Relaxed surfaces of LaSr2Ca3Cu2Zn4Si6 (C2/m)

Miller indices refer to the conventional cell with roughly a = 7.3 Å, b = 12.6 Å, c = 8.7 Å, beta = 90.1°. A slab's termination, or an adsorbate's site, needn't be the most stable one. Unless it was free, the lattice is the bulk crystal's, which may come from another functional.

A (10-1) slab (12 Ca, 8 Cu, 4 La, 24 Si, 8 Sr and 16 Zn atoms), relaxed in r2SCAN:
72
Lattice="11.2078 0 0 0 12.605 0 0 0 24.9914" pbc="T T F"
Si 4.932 0 7.947
Si 4.9 4.286 8.014
Si 4.9 8.319 8.014
Sr 2.559 2.09 8.06
Zn 10.482 2.097 8.127
Sr 2.559 10.515 8.06
Zn 10.482 10.508 8.127
La 2.633 6.302 8.231
Cu 10.562 6.302 8.163
Ca 8.011 0 8.543
Ca 8.013 4.266 8.53
Ca 8.013 8.339 8.53
Si 11.177 4.221 8.635
Si 11.177 8.384 8.635
Zn 5.742 2.137 8.684
Zn 5.742 10.468 8.684
Si 11.162 0 8.777
Cu 5.752 6.302 8.795
Zn 1.503 4.169 10.541
Zn 1.503 8.436 10.541
Cu 1.501 0 10.558
Si 7.297 2.067 10.638
Si 7.297 10.538 10.638
Si 7.247 6.302 10.656
La 4.727 0 11.034
Sr 4.744 4.227 11.13
Sr 4.744 8.378 11.13
Ca 10.364 2.043 11.238
Ca 10.38 6.302 11.171
Ca 10.364 10.562 11.238
Si 2.254 2.039 11.472
Si 2.273 6.302 11.495
Si 2.254 10.566 11.472
Cu 8.045 0 11.589
Zn 8.053 4.193 11.603
Zn 8.053 8.412 11.603
Zn 3.712 2.11 13.388
Cu 3.72 6.302 13.403
Zn 3.712 10.495 13.388
Si 9.492 0 13.496
Si 9.511 4.263 13.52
Si 9.511 8.342 13.52
Ca 1.384 0 13.82
Ca 1.401 4.259 13.753
Ca 1.401 8.346 13.753
Sr 7.021 2.075 13.862
Sr 7.021 10.53 13.862
La 7.038 6.302 13.958
Si 4.518 0 14.335
Si 4.467 4.235 14.353
Cu 10.264 6.302 14.434
Si 4.467 8.37 14.353
Zn 10.262 2.134 14.451
Zn 10.262 10.471 14.451
Cu 6.013 0 16.196
Si 0.603 6.302 16.214
Zn 6.022 4.165 16.308
Zn 6.022 8.44 16.308
Si 0.588 2.081 16.356
Ca 3.753 6.302 16.449
Si 0.588 10.524 16.356
Ca 3.752 2.037 16.461
Ca 3.752 10.568 16.461
Cu 1.202 0 16.829
La 9.132 0 16.761
Zn 1.283 4.206 16.864
Sr 9.206 4.213 16.932
Zn 1.283 8.399 16.864
Sr 9.206 8.392 16.932
Si 6.865 2.017 16.977
Si 6.833 6.302 17.045
Si 6.865 10.588 16.977

A (132) slab (12 Ca, 8 Cu, 4 La, 24 Si, 8 Sr and 16 Zn atoms), relaxed in r2SCAN:
72
Lattice="11.2305 0 0 -0.0162 12.5992 0 0 0 25.0195" pbc="T T F"
Si 10.418 2.095 8.012
Si 10.525 10.512 7.98
Zn 4.835 4.171 8.144
Si 10.375 6.233 8.077
Sr 1.613 8.375 8.055
Zn 4.805 12.596 8.074
La 1.47 0.017 8.249
Sr 1.558 4.157 8.151
Cu 4.811 8.4 8.219
Ca 7.354 2.082 8.536
Ca 7.331 6.293 8.511
Si 4.14 10.488 8.642
Ca 7.295 10.462 8.592
Si 4.234 6.303 8.708
Zn 9.639 8.41 8.712
Si 4.138 2.073 8.757
Cu 9.598 4.161 8.755
Zn 9.588 12.574 8.762
Zn 2.589 10.47 10.55
Cu 2.625 2.084 10.577
Si 8.11 4.187 10.611
Zn 2.657 6.275 10.563
Si 8.054 8.395 10.658
Si 8.018 12.538 10.688
Sr 10.621 2.094 11.118
La 10.667 6.293 11.106
Sr 10.576 10.454 11.144
Ca 4.989 8.415 11.192
Ca 4.945 12.569 11.206
Ca 4.961 4.144 11.267
Si 1.877 0.022 11.469
Si 1.879 4.144 11.49
Si 1.86 8.365 11.547
Zn 7.302 2.073 11.6
Zn 7.299 6.277 11.605
Cu 7.288 10.471 11.616
Zn 0.414 4.172 13.42
Cu 0.413 8.373 13.404
Zn 0.402 12.567 13.414
Si 5.838 2.101 13.53
Si 5.84 10.479 13.473
Si 5.839 6.223 13.551
Ca 2.756 2.101 13.752
Ca 2.755 6.276 13.813
Ca 2.711 10.43 13.828
Sr 8.326 4.151 13.902
Sr 8.355 8.39 13.876
La 8.263 12.551 13.913
Si 10.913 6.306 14.331
Si 10.837 2.058 14.409
Cu 5.091 4.161 14.443
Si 10.877 10.449 14.361
Zn 5.111 8.374 14.47
Zn 5.043 12.569 14.457
Cu 9.349 2.084 16.265
Si 3.578 4.172 16.263
Zn 9.343 6.27 16.258
Zn 9.292 10.434 16.307
Si 3.467 12.541 16.311
Ca 0.405 8.382 16.428
Si 3.56 8.357 16.378
Ca 0.363 4.163 16.483
Ca 0.369 12.551 16.509
La 6.247 6.228 16.77
Cu 2.889 10.444 16.8
Si 8.572 0.012 16.942
Zn 2.881 2.074 16.875
Sr 6.159 2.088 16.869
Zn 2.896 6.248 16.946
Si 8.529 4.15 17.008
Si 8.406 8.332 17.039
Sr 6.088 10.469 16.965

A (001) slab (12 Ca, 8 Cu, 4 La, 24 Si, 8 Sr and 16 Zn atoms), relaxed in r2SCAN:
72
Lattice="7.2764 0 0 0.0067 12.5992 0 0 0 32.7309" pbc="T T F"
Ca 3.655 6.332 8.116
Ca 7.215 3.999 8.163
Ca 0.011 8.529 8.156
Zn 2.469 0.01 9.747
Si 1.234 6.307 9.69
Zn 2.428 4.098 9.81
Si 4.847 4.176 9.832
Zn 6.056 6.313 9.845
Cu 2.422 8.417 9.82
Si 4.8 8.432 9.816
Zn 6.032 10.61 9.836
Si 1.236 10.482 9.906
Si 1.148 2.071 9.97
Cu 6.037 2.1 9.96
Si 4.878 0.087 10.117
La 0.021 12.598 12.022
Sr 3.634 2.125 12.109
Sr 7.235 4.169 12.119
La 3.63 6.322 12.149
Sr 0.019 8.46 12.095
Sr 3.594 10.517 12.063
Si 6.023 6.287 14.232
Si 2.407 8.442 14.248
Zn 4.826 0.012 14.315
Si 6.039 2.143 14.324
Si 2.461 4.238 14.265
Cu 4.839 4.219 14.314
Zn 1.186 6.317 14.324
Zn 4.856 8.442 14.331
Cu 1.205 10.517 14.332
Si 6.108 10.53 14.32
Si 2.375 12.579 14.335
Zn 1.205 2.119 14.354
Ca 7.253 0.027 16.368
Ca 3.671 2.147 16.361
Ca 7.215 4.207 16.37
Ca 3.633 6.327 16.363
Ca 0.037 8.457 16.372
Ca 3.58 10.497 16.359
Zn 2.424 0.037 18.407
Cu 6.047 2.135 18.417
Zn 2.405 4.235 18.377
Si 4.848 4.211 18.407
Zn 6.061 6.342 18.416
Si 1.242 6.375 18.396
Cu 2.412 8.437 18.399
Si 4.784 8.423 18.411
Zn 6.037 10.511 18.4
Si 4.863 0.068 18.499
Si 1.149 2.116 18.466
Si 1.21 10.512 18.483
La 7.256 0.032 20.582
Sr 3.651 2.185 20.612
Sr 7.253 4.229 20.622
Sr 3.598 10.493 20.636
La 3.595 6.356 20.709
Sr 0.022 8.436 20.668
Si 6.008 6.268 22.614
Si 2.462 4.283 22.761
Cu 4.85 4.254 22.771
Si 2.38 8.472 22.825
Zn 4.83 0.041 22.886
Si 6.039 2.178 22.898
Zn 1.181 2.256 22.921
Zn 4.861 8.344 22.895
Cu 1.195 10.536 22.911
Si 6.093 10.522 22.915
Si 2.376 0.048 23.041
Zn 1.14 6.344 22.984
Ca 7.232 0.022 24.615
Ca 3.672 2.355 24.568
Ca 3.605 10.425 24.575

A (101) slab (12 Ca, 8 Cu, 4 La, 24 Si, 8 Sr and 16 Zn atoms), relaxed in r2SCAN:
72
Lattice="11.2352 0 0 0 12.605 0 0 0 25.0143" pbc="T T F"
Zn 1.501 4.223 7.988
Si 7.298 6.302 8.004
Zn 1.501 8.382 7.988
Cu 1.358 0 8.09
Si 7.362 2.056 8.19
Si 7.362 10.549 8.19
Ca 9.58 0 8.287
Sr 4.128 2.085 8.332
Ca 9.562 4.263 8.32
Ca 9.562 8.342 8.32
Sr 4.128 10.52 8.332
La 4.199 6.302 8.594
Si 0.848 2.104 8.665
Si 0.802 6.302 8.714
Si 0.848 10.501 8.665
Zn 6.565 4.188 8.829
Zn 6.565 8.417 8.829
Cu 6.565 0 8.864
Zn 10.435 2.128 10.506
Cu 10.473 6.302 10.543
Zn 10.435 10.477 10.506
Si 4.986 0 10.632
Si 4.941 4.234 10.7
Si 4.941 8.371 10.7
La 1.719 0 11.121
Ca 7.376 6.302 11.131
Ca 7.378 2.069 11.186
Sr 1.736 4.228 11.16
Sr 1.736 8.377 11.16
Ca 7.378 10.536 11.186
Si 9.79 4.271 11.549
Si 9.79 8.334 11.549
Si 9.786 0 11.56
Zn 4.226 2.101 11.636
Zn 4.226 10.504 11.636
Cu 4.209 6.302 11.666
Cu 8.248 0 13.348
Zn 8.231 4.202 13.379
Zn 8.231 8.403 13.379
Si 2.667 2.032 13.465
Si 2.672 6.302 13.455
Si 2.667 10.573 13.465
Ca 5.08 4.234 13.828
Ca 5.08 8.371 13.828
Ca 5.082 0 13.883
Sr 10.722 2.074 13.854
La 10.739 6.302 13.893
Sr 10.722 10.531 13.854
Si 7.517 2.069 14.314
Si 7.517 10.536 14.314
Si 7.472 6.302 14.382
Cu 1.984 0 14.471
Zn 2.022 4.175 14.508
Zn 2.022 8.43 14.508
Zn 5.892 2.114 16.185
Cu 5.893 6.302 16.151
Zn 5.892 10.491 16.185
Si 0.42 0 16.301
Si 0.374 4.198 16.35
Si 0.374 8.407 16.35
La 8.259 0 16.42
Ca 2.895 2.04 16.694
Sr 8.329 4.217 16.682
Ca 2.877 6.302 16.728
Sr 8.329 8.387 16.682
Ca 2.895 10.565 16.694
Si 5.096 4.246 16.825
Si 5.096 8.359 16.825
Cu 11.099 6.302 16.925
Si 5.16 0 17.01
Zn 10.956 2.079 17.026
Zn 10.956 10.526 17.026

A (13-2) slab (12 Ca, 8 Cu, 4 La, 24 Si, 8 Sr and 16 Zn atoms), relaxed in r2SCAN:
72
Lattice="11.2168 0 0 -0.0249 12.5992 0 0 0 25.0562" pbc="T T F"
Zn 5.108 0.024 7.965
Zn 5.013 4.198 7.992
Si 10.422 6.265 8.136
Cu 5.065 8.417 8.097
Si 10.42 2.149 8.155
Ca 8.113 8.368 8.238
Si 10.203 10.502 8.152
Ca 8.178 0.065 8.302
Sr 2.369 2.127 8.361
Ca 8.187 4.187 8.375
Sr 2.341 10.483 8.401
La 2.282 6.311 8.594
Si 5.682 2.112 8.747
Si 5.581 6.316 8.673
Si 5.61 10.51 8.672
Cu 11.188 4.201 8.867
Zn 11.115 8.424 8.855
Zn 11.128 12.594 8.873
Cu 7.255 2.115 10.548
Zn 7.261 6.312 10.512
Zn 7.325 10.496 10.482
Si 1.488 4.207 10.685
Si 1.576 8.434 10.706
Si 1.572 12.565 10.708
Ca 10.319 2.129 11.15
Sr 4.763 4.188 11.192
Ca 10.33 6.325 11.191
Sr 4.754 8.431 11.157
Ca 10.382 10.468 11.194
La 4.732 12.59 11.194
Si 7.911 0.055 11.519
Si 7.931 4.182 11.551
Si 7.956 8.392 11.599
Zn 2.271 2.098 11.664
Zn 2.278 6.311 11.726
Cu 2.275 10.503 11.663
Zn 9.492 0.002 13.33
Zn 9.499 4.215 13.392
Cu 9.471 8.41 13.393
Si 3.84 2.131 13.506
Si 3.86 6.258 13.537
Si 3.79 10.52 13.457
Sr 7.008 2.125 13.865
Ca 1.452 4.184 13.907
La 7.014 6.323 13.862
Ca 1.364 8.444 13.862
Sr 6.992 10.481 13.899
Ca 1.416 12.587 13.865
Si 10.174 6.348 14.349
Si 10.283 2.106 14.371
Si 10.17 10.478 14.35
Zn 4.51 0.001 14.544
Cu 4.516 4.198 14.509
Zn 4.421 8.416 14.574
Cu 0.583 2.112 16.189
Zn 0.618 6.319 16.184
Zn 0.631 10.489 16.201
Si 6.089 4.201 16.31
Si 6.136 8.402 16.384
Si 6.165 12.596 16.383
La 9.489 0.003 16.462
Ca 3.584 2.126 16.681
Sr 9.402 4.187 16.695
Sr 9.405 8.429 16.655
Ca 3.593 6.248 16.754
Ca 3.633 10.544 16.818
Si 1.349 0.048 16.92
Si 1.351 4.164 16.902
Si 1.543 8.41 16.905
Cu 6.682 10.496 16.959
Zn 6.758 2.115 17.064
Zn 6.663 6.289 17.091
